Relaxed structures: P3221 SiO2(10-11) on Fm-3m NaBr(110)

3 cells of SiO2(10-11) on 4 of NaBr(110), with [2-1-1-3] along [1-1-2]; the film is strained by −0.6% and −1.3% in the plane and +0.3% along its normal. The learned potential PET-MAD placed the film on the substrate, for up to three pairs of terminations. DFT then relaxed up to 6 Å on each side of the interface, with the rest of the substrate held and the rest of the film rigid, and the same atoms of each slab alone.

The interface (36 Br, 36 Na, 108 O and 54 Si atoms), relaxed in r2SCAN+rVV10:
234
Lattice="4.165 5.8901 0 -12.4949 5.8901 0 0 0 51.84" pbc="T T F"
Br -4.158 2.943 6.581
Br 0.007 2.943 6.581
Br -8.323 8.834 6.581
Br -4.158 8.834 6.581
Na -8.334 5.89 6.809
Na -4.169 5.89 6.809
Na -0.004 5.89 6.809
Na 4.161 5.89 6.809
Na -6.24 2.946 8.613
Na -2.075 2.946 8.613
Na -10.405 8.836 8.613
Na -6.24 8.836 8.613
Br -10.414 5.889 8.741
Br -6.249 5.889 8.741
Br -2.084 5.889 8.741
Br 2.081 5.889 8.741
Br -4.164 2.944 10.774
Br 0.001 2.944 10.774
Na -8.333 5.889 10.825
Na -4.168 5.889 10.825
Na -0.003 5.889 10.825
Na 4.162 5.889 10.825
Br -8.329 8.834 10.774
Br -4.164 8.834 10.774
Na -6.247 2.945 12.877
Na -2.083 2.945 12.877
Na 2.083 2.945 12.877
Br -10.412 5.89 12.877
Br -6.247 5.89 12.877
Br -2.083 5.89 12.877
Br 2.083 5.89 12.877
Na -6.247 8.835 12.877
Na 0 0 14.96
Br -4.165 2.945 14.96
Br 0 2.945 14.96
Na -8.33 5.89 14.96
Na -4.165 5.89 14.96
Na 0 5.89 14.96
Br -8.33 8.835 14.96
Br -4.165 8.835 14.96
Na -6.247 2.945 17.042
Na -2.083 2.945 17.042
Na 2.083 2.945 17.042
Br -10.412 5.89 17.042
Br -6.247 5.89 17.042
Br -2.083 5.89 17.042
Br 2.083 5.89 17.042
Na -6.247 8.835 17.042
Br -4.136 8.915 19.046
Na -12.462 5.931 19.13
Na -4.154 5.995 19.095
Na 0.031 5.97 19.084
Br -8.33 8.924 19.089
Br -4.095 3.027 19.18
Br -0.118 2.988 19.21
Na -8.396 5.934 19.152
Na 2.094 3.013 20.893
Na -6.334 3.214 21.046
Br -6.31 6.376 21.033
Br 2.123 5.823 21.235
Br -1.782 5.98 21.313
Br -10.548 6.16 21.376
Na -2.14 3.071 21.684
Na -6.677 9.369 22.515
Na -4.064 6.36 22.782
Br -4.541 3.551 23.17
Na 0.311 6.795 23.219
Br -4.071 9.098 23.238
Na -0.215 0.389 23.438
Na -6.93 5.482 23.56
O -1.849 1.98 23.995
O -7.778 10.295 24.328
O -5.315 6.469 24.55
Br 0.692 4.189 24.791
Br -9.369 6.646 24.766
Si -1.952 1.873 25.55
Si -7.576 9.911 25.82
Si -4.814 6.151 25.964
O 0.842 6.97 26.05
O -0.69 0.957 26.072
O -3.576 5.105 26.107
O -6.305 8.914 26.086
O -8.886 9.175 26.511
O -1.929 3.134 26.598
Si 0.419 5.522 26.551
Si -9.414 7.7 26.696
O -6.064 5.526 26.871
O -4.351 7.399 26.936
O -1.123 5.572 27.016
O -7.278 11.069 26.973
Si -2.416 4.579 27.056
Si 0.37 0.71 27.237
O -8.261 4.077 27.25
O -10.933 7.718 27.247
Si -5.183 8.735 27.189
Si -6.776 4.417 27.678
O 1.338 4.974 27.767
O -8.465 6.917 27.789
O -5.819 3.183 28.029
O -2.937 4.572 28.623
O -0.336 0.795 28.702
O -5.861 8.723 28.688
Si 1.314 4.254 29.201
Si -8.482 6.273 29.238
O -7.104 5.203 29.314
O -2.814 7.137 29.319
Si -1.544 8.104 29.318
O -0.015 3.353 29.356
O -0.145 7.334 29.426
O -9.858 9.234 29.438
O -9.762 5.373 29.501
Si -3.151 5.642 29.798
Si -0.426 1.886 29.881
Si -6 9.755 29.906
O -4.707 5.641 30.294
O 1.302 5.364 30.386
O -8.296 7.34 30.42
O -1.938 1.961 30.452
O -7.5 9.833 30.476
O -5.834 3.23 30.589
Si -6.026 4.813 30.63
Si 0.922 6.913 30.58
Si -8.795 8.887 30.592
O 0.585 1.459 31.076
O -2.191 5.386 31.076
O -4.968 9.313 31.076
O -6.671 5.158 32.047
O 0.271 7.122 32.047
O -9.447 9.085 32.047
Si -2.204 4.718 32.541
Si -11.922 6.681 32.541
Si -4.981 8.644 32.541
O -3.514 3.782 32.66
O -0.861 3.857 32.741
O 3.428 5.745 32.66
O -10.579 5.821 32.741
O -6.29 7.708 32.66
O -3.637 7.784 32.741
Si -3.942 2.337 33.226
Si 3 4.301 33.226
Si -6.719 6.264 33.226
O 0.539 1.9 33.715
O -2.238 5.827 33.715
O -5.015 9.753 33.715
O 1.494 4.381 33.791
O -8.224 6.344 33.791
O -1.282 8.308 33.791
Si 0.177 3.454 33.912
Si -9.541 5.418 33.912
Si -2.6 7.381 33.912
O -2.918 1.927 34.407
O -5.694 5.854 34.407
O -8.471 9.781 34.407
O -0.455 3.663 35.379
O -10.174 5.626 35.379
O -3.232 7.59 35.379
Si -5.707 5.186 35.873
Si 1.234 7.149 35.873
Si -8.484 9.113 35.873
O -7.017 4.25 35.991
O -0.075 6.213 35.991
O -9.793 8.177 35.991
O -4.363 4.325 36.072
O 2.578 6.289 36.072
O -7.14 8.252 36.072
Si -0.503 4.769 36.557
Si -10.222 6.732 36.557
Si -3.28 8.696 36.557
O -2.964 2.368 37.046
O -5.741 6.295 37.046
O -8.518 10.222 37.046
O -2.008 4.849 37.123
O -11.727 6.813 37.123
O -4.785 8.776 37.123
Si -3.326 3.923 37.243
Si 3.616 5.886 37.243
Si -6.103 7.849 37.243
O 0.521 4.359 37.739
O -9.197 6.322 37.739
O -2.256 8.286 37.739
O -3.958 4.131 38.71
O 2.983 6.095 38.71
O -6.735 8.058 38.71
Si 0.508 3.691 39.204
Si -9.21 5.654 39.204
Si -2.268 7.617 39.204
O -0.801 2.755 39.322
O -3.578 6.681 39.322
O -6.355 10.608 39.322
O 1.846 2.8 39.382
O -7.872 4.764 39.382
O -0.93 6.727 39.382
Si -1.211 1.304 39.887
Si -3.988 5.231 39.887
Si -6.765 9.158 39.887
O -2.733 1.394 40.429
O 0.529 4.785 40.441
O -5.509 5.321 40.429
O -9.189 6.748 40.441
O -2.247 8.712 40.441
O -8.286 9.248 40.429
Si -6.807 4.4 40.525
Si 0.134 6.363 40.525
Si -9.584 8.326 40.525
O -0.195 0.844 41.034
O -2.972 4.771 41.034
O -5.748 8.698 41.034
O -7.498 4.673 41.987
O -0.556 6.636 41.987
O -10.274 8.6 41.987
Si -0.129 0.244 42.539
Si -2.905 4.171 42.539
Si -5.682 8.098 42.539
O -1.638 3.2 42.596
O -4.415 7.127 42.596
O -7.191 11.054 42.596
O -4.33 3.312 42.724
O 2.612 5.276 42.724
O -7.106 7.239 42.724
Si 1.755 3.978 42.817
Si -7.963 5.941 42.817
Si -1.021 7.905 42.817
O -0.104 1.4 43.62
O -2.881 5.327 43.62
O -5.657 9.254 43.62
O 0.565 3.885 43.797
O -9.153 5.849 43.797
O -2.211 7.812 43.797
Si -0.803 2.829 44.006
Si -3.58 6.756 44.006
Si -6.356 10.683 44.006
O -1.593 3.021 45.294
O -4.37 6.948 45.294
O -7.146 10.875 45.294

The strained slab of P3221 SiO2(10-11) alone (108 O and 54 Si atoms), relaxed in r2SCAN+rVV10:
162
Lattice="4.165 5.8901 0 -12.4949 5.8901 0 0 0 34.56" pbc="T T F"
O -1.881 3.336 8.146
O -4.654 7.26 8.143
O -7.441 11.182 8.135
O -6.295 4.957 8.583
O 0.644 6.926 8.593
O -9.071 8.873 8.574
O -0.993 0.805 8.73
O -3.769 4.729 8.735
O -6.544 8.656 8.729
Si -4.875 5.85 8.85
Si -7.655 9.772 8.842
Si -2.099 1.926 8.853
Si -6.741 3.808 9.55
Si -9.515 7.725 9.54
Si -2.517 4.175 9.635
O -1.272 5.334 9.595
Si 0.198 5.781 9.563
Si -12.239 6.132 9.627
O -10.986 7.282 9.583
Si -5.295 8.1 9.631
O -4.048 9.257 9.588
O -2.412 2.623 10.302
O -5.634 2.966 10.308
O 1.306 4.934 10.314
O -5.197 6.547 10.297
O -8.408 6.891 10.306
O -7.976 10.467 10.289
O -0.33 0.814 11.125
O -3.115 4.746 11.129
O -5.888 8.674 11.125
Si 1.331 4.168 11.775
O -7.084 5.147 11.842
Si -8.386 6.134 11.772
O -0.143 7.11 11.839
Si -1.445 8.098 11.772
O -9.862 9.075 11.844
O -0.025 3.342 11.871
O -9.742 5.31 11.874
O -2.801 7.274 11.876
Si -0.445 1.834 12.317
Si -3.224 5.766 12.32
Si -5.999 9.692 12.319
O -5.536 3.337 12.913
O 1.397 5.295 12.918
O -8.314 7.264 12.911
O -1.936 1.909 12.959
O -4.714 5.844 12.963
O -7.49 9.77 12.96
Si -5.986 4.885 13.066
Si 0.954 6.845 13.066
Si -8.763 8.812 13.065
O 0.575 1.436 13.523
O -2.202 5.363 13.523
O -4.978 9.29 13.523
O -6.681 5.135 14.494
O 0.261 7.099 14.494
O -9.458 9.062 14.494
Si -2.215 4.695 14.988
Si -11.933 6.658 14.988
Si -4.991 8.621 14.988
O -3.524 3.759 15.106
O 3.418 5.722 15.106
O -6.301 7.685 15.106
O -0.871 3.834 15.188
O -10.589 5.797 15.188
O -3.647 7.761 15.188
Si -3.952 2.314 15.672
Si 2.989 4.278 15.672
Si -6.729 6.241 15.672
O 0.528 1.877 16.161
O 1.484 4.358 16.238
O -2.248 5.804 16.161
O -8.234 6.321 16.238
O -1.292 8.285 16.238
O -5.025 9.73 16.161
Si 0.167 3.431 16.358
Si -9.552 5.395 16.358
Si -2.61 7.358 16.358
O -2.928 1.904 16.854
O -5.705 5.831 16.854
O -8.481 9.758 16.854
O -0.466 3.64 17.825
O -10.184 5.603 17.825
O -3.242 7.567 17.825
Si -5.717 5.163 18.319
Si 1.224 7.126 18.319
Si -8.494 9.089 18.319
O -7.027 4.227 18.437
O -0.085 6.19 18.437
O -9.803 8.153 18.437
O -4.374 4.302 18.519
O 2.568 6.266 18.519
O -7.15 8.229 18.519
Si -0.514 4.746 19.003
Si -10.232 6.709 19.003
Si -3.29 8.673 19.003
O -2.974 2.345 19.492
O -5.751 6.272 19.492
O -8.528 10.198 19.492
O -2.018 4.826 19.569
O -11.737 6.79 19.569
O -4.795 8.753 19.569
Si -3.336 3.899 19.689
Si 3.605 5.863 19.689
Si -6.113 7.826 19.689
O 0.511 4.336 20.185
O -9.207 6.299 20.185
O -2.266 8.263 20.185
O -3.969 4.108 21.156
O 2.973 6.072 21.156
O -6.745 8.035 21.156
Si 0.498 3.668 21.65
Si -9.22 5.631 21.65
Si -2.279 7.594 21.65
O -0.811 2.732 21.768
O 1.836 2.777 21.829
O -7.882 4.74 21.829
O -3.588 6.658 21.768
O -0.94 6.704 21.829
O -6.365 10.585 21.768
Si -1.222 1.281 22.333
Si -3.998 5.208 22.333
Si -6.775 9.135 22.333
O -2.743 1.371 22.875
O 0.519 4.762 22.887
O -5.52 5.298 22.875
O -9.199 6.725 22.887
O -2.258 8.688 22.887
O -8.296 9.225 22.875
Si -6.818 4.377 22.972
Si 0.124 6.34 22.972
Si -9.594 8.303 22.972
O -0.205 0.821 23.48
O -2.982 4.748 23.48
O -5.759 8.675 23.48
O -7.508 4.65 24.433
O -0.566 6.613 24.433
O -10.285 8.577 24.433
Si -0.139 0.221 24.986
O -1.648 3.177 25.043
Si -2.915 4.148 24.986
O -4.425 7.104 25.043
Si -5.692 8.074 24.986
O -7.202 11.03 25.043
O -4.34 3.289 25.171
O 2.602 5.253 25.171
O -7.117 7.216 25.171
Si 1.745 3.955 25.264
Si -7.973 5.918 25.264
Si -1.031 7.881 25.264
O -0.114 1.377 26.066
O -2.891 5.304 26.066
O -5.667 9.23 26.066
O 0.555 3.862 26.243
O -9.163 5.826 26.243
O -2.222 7.789 26.243
Si -0.814 2.806 26.452
Si -3.59 6.733 26.452
Si -6.367 10.66 26.452
O -1.603 2.998 27.74
O -4.38 6.925 27.74
O -7.156 10.852 27.74

The interface (36 Br, 36 Na, 108 O and 54 Si atoms), relaxed in r2SCAN+rVV10:
234
Lattice="4.165 5.8901 0 -12.4949 5.8901 0 0 0 51.2" pbc="T T F"
Br -4.158 2.943 6.741
Br 0.007 2.943 6.741
Br -8.323 8.834 6.741
Br -4.158 8.834 6.741
Na -8.334 5.89 6.969
Na -4.169 5.89 6.969
Na -0.004 5.89 6.969
Na 4.161 5.89 6.969
Na -6.24 2.946 8.773
Na -2.075 2.946 8.773
Na -10.405 8.836 8.773
Na -6.24 8.836 8.773
Br -10.414 5.889 8.901
Br -6.249 5.889 8.901
Br -2.084 5.889 8.901
Br 2.081 5.889 8.901
Br -4.164 2.944 10.934
Br 0.001 2.944 10.934
Br -8.329 8.834 10.934
Br -4.164 8.834 10.934
Na -8.333 5.889 10.985
Na -4.168 5.889 10.985
Na -0.003 5.889 10.985
Na 4.162 5.889 10.985
Na -6.247 2.945 13.037
Na -2.083 2.945 13.037
Na 2.083 2.945 13.037
Br -10.412 5.89 13.037
Br -6.247 5.89 13.037
Br -2.083 5.89 13.037
Br 2.083 5.89 13.037
Na -6.247 8.835 13.037
Na 0 0 15.12
Br -4.165 2.945 15.12
Br 0 2.945 15.12
Na -8.33 5.89 15.12
Na -4.165 5.89 15.12
Na 0 5.89 15.12
Br -8.33 8.835 15.12
Br -4.165 8.835 15.12
Na -6.247 2.945 17.202
Na -2.083 2.945 17.202
Na 2.083 2.945 17.202
Br -10.412 5.89 17.202
Br -6.247 5.89 17.202
Br -2.083 5.89 17.202
Br 2.083 5.89 17.202
Na -6.247 8.835 17.202
Br -4.192 8.867 19.125
Na -4.17 5.904 19.225
Br -4.152 2.883 19.273
Na -8.391 5.951 19.314
Br 0.062 2.856 19.427
Na 0.119 5.79 19.366
Br -8.368 8.87 19.407
Na -8.316 11.728 19.47
Na -2.189 8.809 21.088
Na -2.119 2.863 21.202
Br -2.055 5.849 21.155
Br -6.235 5.85 21.202
Na -6.123 8.771 21.235
Br -10.365 5.861 21.539
Br 1.934 5.9 21.955
Na 1.677 2.73 22.4
Br -4.066 8.647 23.116
Na -7.623 5.38 23.614
Na -2.936 6.322 23.74
Br -1.123 3.67 23.805
Br -4.661 4.166 23.98
Br -7.595 8.505 24.135
Na -10.955 5.651 24.323
Na 0.289 6.204 24.485
O 1.199 1.904 24.695
O -8.97 5.231 25.281
Si 0.294 2.907 25.453
O -1.671 6.537 25.47
O 1.028 4.354 25.834
Si -4.465 3.718 26.179
O -3.245 2.668 26.327
O -5.971 6.869 26.3
Si -7.189 7.928 26.28
O -5.887 3.114 26.503
O -8.853 10.617 26.483
O -0.677 2.436 26.682
Si -9.056 5.787 26.731
Si -2.012 7.409 26.725
O -8.565 7.36 26.828
Si 2.091 4.744 27.008
O -4.259 5.03 27.064
O -10.636 5.878 27.232
O -3.558 7.49 27.234
O -6.783 9.21 27.153
Si -2.116 2.046 27.339
O 1.858 6.317 27.385
Si -4.808 6.519 27.398
Si -7.543 10.605 27.471
O -8.131 5.058 27.874
O -1.056 7.042 28.009
O 1.847 3.578 28.11
O -2.327 2.665 28.817
O -5.401 6.679 28.896
O -8.137 10.747 28.96
Si -8.036 4.401 29.33
O 0.514 1.585 29.442
Si 1.794 2.597 29.407
O -2.345 5.246 29.361
Si -1.119 6.298 29.42
O -5.126 9.285 29.456
O -6.649 3.608 29.586
O -9.378 7.595 29.581
O 0.285 5.535 29.657
Si -2.651 3.783 29.959
Si -5.49 7.84 30.04
Si 0.093 0.147 30.07
O -4.189 3.725 30.426
O -8.137 5.502 30.518
O 2.716 6.081 30.563
O -1.342 7.35 30.628
O -6.994 7.899 30.594
Si -5.638 3.067 30.726
O 1.726 3.588 30.678
Si -8.371 7.075 30.735
Si 1.392 5.159 30.766
O -1.682 3.631 31.253
O -11.4 5.594 31.253
O -4.458 7.558 31.253
O -6.161 3.403 32.224
O 0.781 5.366 32.224
O -8.938 7.33 32.224
Si -1.694 2.962 32.718
Si -4.471 6.889 32.718
Si -7.248 10.816 32.718
O -3.004 2.026 32.836
O -5.781 5.953 32.836
O -8.557 9.88 32.836
O -0.351 2.102 32.918
O -3.127 6.029 32.918
O -5.904 9.955 32.918
Si -6.209 4.509 33.403
Si 0.733 6.472 33.403
Si -8.985 8.436 33.403
O -1.728 4.071 33.891
O -11.446 6.035 33.891
O -4.505 7.998 33.891
O -7.714 4.589 33.968
O -0.772 6.553 33.968
O -10.491 8.516 33.968
Si 0.687 1.699 34.089
Si -2.09 5.626 34.089
Si -4.867 9.553 34.089
O -5.185 4.099 34.584
O 1.757 6.062 34.584
O -7.961 8.026 34.584
O 0.055 1.908 35.555
O -2.722 5.835 35.555
O -5.499 9.761 35.555
Si -5.197 3.431 36.049
Si 1.744 5.394 36.049
Si -7.974 7.357 36.049
O -3.854 2.57 36.249
O 0.435 4.458 36.167
O 3.088 4.534 36.249
O -9.283 6.421 36.167
O -6.63 6.497 36.249
O -2.342 8.385 36.167
Si 0.007 3.014 36.734
Si -9.712 4.977 36.734
Si -2.77 6.94 36.734
O -5.231 4.54 37.222
O 1.711 6.503 37.222
O -8.008 8.466 37.222
O -1.499 3.094 37.299
O -4.275 7.021 37.299
O -7.052 10.948 37.299
Si -2.816 2.167 37.42
Si -5.593 6.094 37.42
Si -8.369 10.021 37.42
O 1.031 2.604 37.915
O -8.687 4.567 37.915
O -1.746 6.531 37.915
O -3.448 2.376 38.887
O -6.225 6.303 38.887
O -9.002 10.23 38.887
Si 1.018 1.935 39.38
Si -1.759 5.862 39.38
Si -4.535 9.789 39.38
O -0.291 0.999 39.498
O -3.068 4.926 39.498
O -0.35 5.093 39.531
O -10.069 7.056 39.531
O -5.845 8.853 39.498
O -3.127 9.02 39.531
Si -3.405 3.44 40.096
Si 3.536 5.404 40.096
Si -6.182 7.367 40.096
O 0.952 3.089 40.53
O -8.766 5.052 40.53
O -1.824 7.015 40.53
Si 0.629 4.655 40.735
Si -9.089 6.618 40.735
Si -2.147 8.581 40.735
O -4.893 3.481 40.76
O 2.048 5.445 40.76
O -7.67 7.408 40.76
O -2.22 2.981 41.111
O -4.996 6.908 41.111
O -7.773 10.834 41.111
O -0.203 5.023 42.118
O -9.921 6.986 42.118
O -2.98 8.949 42.118
O -0.302 1.659 42.521
O -3.078 5.586 42.521
O -5.855 9.513 42.521
Si -1.807 2.318 42.558
Si -4.584 6.245 42.558
Si -7.36 10.172 42.558
O -5.767 5.255 42.952
O 1.175 7.218 42.952
O -8.543 9.182 42.952
Si -1.649 5.084 43.1
Si -11.368 7.048 43.1
Si -4.426 9.011 43.1
O -1.787 3.564 43.587
O -11.505 5.527 43.587
O -4.563 7.49 43.587
Si -6.255 3.97 43.791
Si 0.687 5.933 43.791
Si -9.031 7.896 43.791
O -7.858 4.087 44.154
O -0.917 6.05 44.154
O -10.635 8.013 44.154
O -5.244 3.057 44.459
O 1.698 5.021 44.459
O -8.02 6.984 44.459

The strained slab of P3221 SiO2(10-11) alone (108 O and 54 Si atoms), relaxed in r2SCAN+rVV10:
162
Lattice="4.165 5.8901 0 -12.4949 5.8901 0 0 0 33.6" pbc="T T F"
O -0.913 3.17 6.727
Si -0.591 3.76 8.083
O -1.655 7.834 8.181
O -8.79 6.076 8.309
O 0.867 4.498 8.399
O -1.579 5.058 8.595
O -4.066 9.187 8.552
Si -9.091 4.522 8.8
Si -2.136 6.464 8.921
O -9.012 10.1 8.915
O -3.325 2.227 8.992
O -6.228 6.189 8.992
O -6.461 10.333 9.227
Si -4.83 2.583 9.289
O -3.667 6.377 9.318
O -0.775 2.711 9.417
Si -7.724 6.569 9.414
Si 2.014 4.621 9.465
Si -2.03 1.885 9.928
O -4.973 4.074 9.882
Si -4.994 5.726 9.907
Si -7.787 9.713 9.87
O 2.215 6.155 10.043
O -7.738 8.07 9.972
O -1.255 7.128 10.379
O -8.218 5.313 10.497
O 1.74 3.505 10.647
O -2.491 2.472 11.412
O -5.232 6.356 11.399
O -7.955 10.378 11.355
O 0.458 1.292 11.709
O -2.325 5.176 11.713
O -5.101 9.076 11.699
Si 1.606 2.445 11.839
Si -8.144 4.349 11.842
Si -1.156 6.284 11.842
O -6.705 3.656 12.043
O 0.256 5.58 12.064
O -9.495 7.541 12.068
Si -2.684 3.729 12.39
Si -5.462 7.637 12.379
Si -8.221 11.62 12.365
O -4.226 3.789 12.886
O 2.742 5.684 12.894
O -6.999 7.63 12.87
O -1.399 7.383 12.984
Si -5.661 3.101 13.148
O 1.343 3.384 13.142
O -8.38 5.361 13.071
Si 1.307 4.999 13.17
Si -8.456 6.98 13.158
O -1.704 3.614 13.671
O -11.422 5.577 13.671
O -4.48 7.541 13.671
O -6.183 3.386 14.642
O 0.759 5.35 14.642
O -8.959 7.313 14.642
Si -1.716 2.946 15.136
Si -4.493 6.872 15.136
Si -7.27 10.799 15.136
O -3.026 2.01 15.254
O -0.373 2.085 15.336
O -5.802 5.936 15.254
O -3.149 6.012 15.336
O -8.579 9.863 15.254
O -5.926 9.939 15.336
Si -6.231 4.492 15.821
Si 0.711 6.455 15.821
Si -9.007 8.419 15.821
O -1.75 4.055 16.309
O -11.468 6.018 16.309
O -4.527 7.981 16.309
O -7.736 4.572 16.386
O -0.794 6.536 16.386
O -10.512 8.499 16.386
Si 0.665 1.682 16.507
Si -2.112 5.609 16.507
Si -4.888 9.536 16.507
O -5.206 4.082 17.002
O 1.735 6.046 17.002
O -7.983 8.009 17.002
O 0.033 1.891 17.973
O -2.744 5.818 17.973
O -5.521 9.745 17.973
Si -5.219 3.414 18.467
Si 1.722 5.377 18.467
Si -7.996 7.341 18.467
O 0.413 4.441 18.585
O -9.305 6.405 18.585
O -2.364 8.368 18.585
O -3.876 2.553 18.667
O 3.066 4.517 18.667
O -6.652 6.48 18.667
Si -0.015 2.997 19.152
Si -9.734 4.96 19.152
Si -2.792 6.924 19.152
O -5.253 4.523 19.64
O 1.689 6.486 19.64
O -8.03 8.45 19.64
O -1.52 3.077 19.717
O -4.297 7.004 19.717
O -7.074 10.931 19.717
Si -2.838 2.151 19.838
Si -5.615 6.077 19.838
Si -8.391 10.004 19.838
O 1.009 2.587 20.333
O -8.709 4.55 20.333
O -1.768 6.514 20.333
O -3.47 2.359 21.305
O -6.247 6.286 21.305
O -9.024 10.213 21.305
Si 0.996 1.919 21.799
Si -1.78 5.845 21.799
Si -4.557 9.772 21.799
O -0.313 0.983 21.916
O -3.09 4.909 21.916
O -0.372 5.076 21.949
O -10.091 7.04 21.949
O -5.867 8.836 21.916
O -3.149 9.003 21.949
Si -3.427 3.424 22.515
Si 3.514 5.387 22.515
Si -6.204 7.35 22.515
O 0.93 3.072 22.948
O -8.788 5.035 22.948
O -1.846 6.999 22.948
O -4.915 3.465 23.178
Si 0.608 4.638 23.153
O 2.026 5.428 23.178
Si -9.111 6.601 23.153
O -7.692 7.391 23.178
Si -2.169 8.565 23.153
O -2.242 2.964 23.529
O -5.018 6.891 23.529
O -7.795 10.818 23.529
O -0.225 5.006 24.536
O -9.943 6.969 24.536
O -3.001 8.933 24.536
O -0.324 1.642 24.939
O -3.1 5.569 24.939
O -5.877 9.496 24.939
Si -1.829 2.301 24.976
Si -4.606 6.228 24.976
Si -7.382 10.155 24.976
O -5.789 5.238 25.37
O 1.153 7.202 25.37
O -8.565 9.165 25.37
Si -1.671 5.067 25.518
Si -11.39 7.031 25.518
Si -4.448 8.994 25.518
O -1.809 3.547 26.005
O -11.527 5.51 26.005
O -4.585 7.474 26.005
Si -6.277 3.953 26.209
Si 0.665 5.916 26.209
Si -9.053 7.88 26.209
O -7.88 4.07 26.573
O -0.939 6.033 26.573
O -10.657 7.996 26.573
O -5.266 3.041 26.877
O 1.676 5.004 26.877
O -8.042 6.967 26.877
